Computed properties of Ag2AuZn3 (R-3m)

Ag2AuZn3 was modelled from Mg2AuZn3 (R-3m; itself a constructed crystal) by replacing Mg by Ag.

Method
Structure relaxed by r2SCAN in our DFT code. Relaxed separately: PBEsol (our DFT code).

Computing times, on virtual CPUs of a shared AMD EPYC server
Method | k-points | One run
r2SCAN (our DFT code) | 9×9×9 | 55 s on 1 CPU
PBEsol (our DFT code) | 9×9×9 | 36 s on 1 CPU
r2SCAN-L (VASP) | 9×9×9 | not given
LAK (VASP) | 9×9×9 | not given
HSE06 (our DFT code) | 7×7×7 | 54 s on 4 CPUs
One run is the wall time to compute the 6-atom cell from scratch, at fixed geometry with those k-points, plus any analysis of its bands, orbitals and charges, which differs between methods.

The plasma energy is the unscreened one, from the bands' slopes on the Fermi surface, which was sampled on a fine grid of its own, and not on the k-mesh. It is not the plasmon's energy, which is shifted by transitions between bands. Among metals that have been measured, Drude fits to optical data mostly come within 10% of such values for simple and noble metals. They are up to about 40% lower for transition metals and their compounds, and lower still for strongly correlated ones. The mean over directions is a root mean square. Spin-orbit coupling can matter with Au: in tests on metals with 5d elements, it lowered the plasma energy by 5% typically and 17% at most. The product ρλ of resistivity and mean free path follows from the Fermi surface alone, which was sampled on a fine grid of its own, and not on the k-mesh. It assumes one mean free path λ for all electrons, and gives neither ρ nor λ by itself. The smaller it is, the less resistivity a thin film's or wire's surfaces add. As a guide to real films it is rough: among metals that have been measured, fits to resistivity against thickness match it for some, and are larger for most, at times tenfold. The mean over directions is a harmonic one. Spin-orbit coupling can matter with Au: in tests on W and Pt, it raised ρλ by 10 to 25%.

Structure
The crystal is trigonal (R-3m). Its primitive cell in POSCAR format:
Ag2AuZn3
1.0
2.5543 1.4747 4.2343
-2.5543 1.4747 4.2343
0 -2.9495 4.2343
Ag Zn Au
2 3 1
Direct
0.3796 0.3796 0.3796
0.6204 0.6204 0.6204
0 0 0.5
0.5 0 0
0 0.5 0
0 0 0

Properties
Property | r2SCAN | PBEsol
Formation energy (eV/atom) | −0.088 | −0.091
Volume per atom (Å³) | 15.95 | 15.55
Drude plasma energy (mean over directions), in eV | 7.28 | 7.02
Resistivity times mean free path, ρλ (mean over directions), in 10⁻¹⁶ Ω m² | 10.3 | 10.4

It has no band gap in r2SCAN. It has none in HSE06 either.

Stability
At 0 K, PBEsol finds an imaginary vibration in a supercell of 48 atoms, which may only come from too few k-points.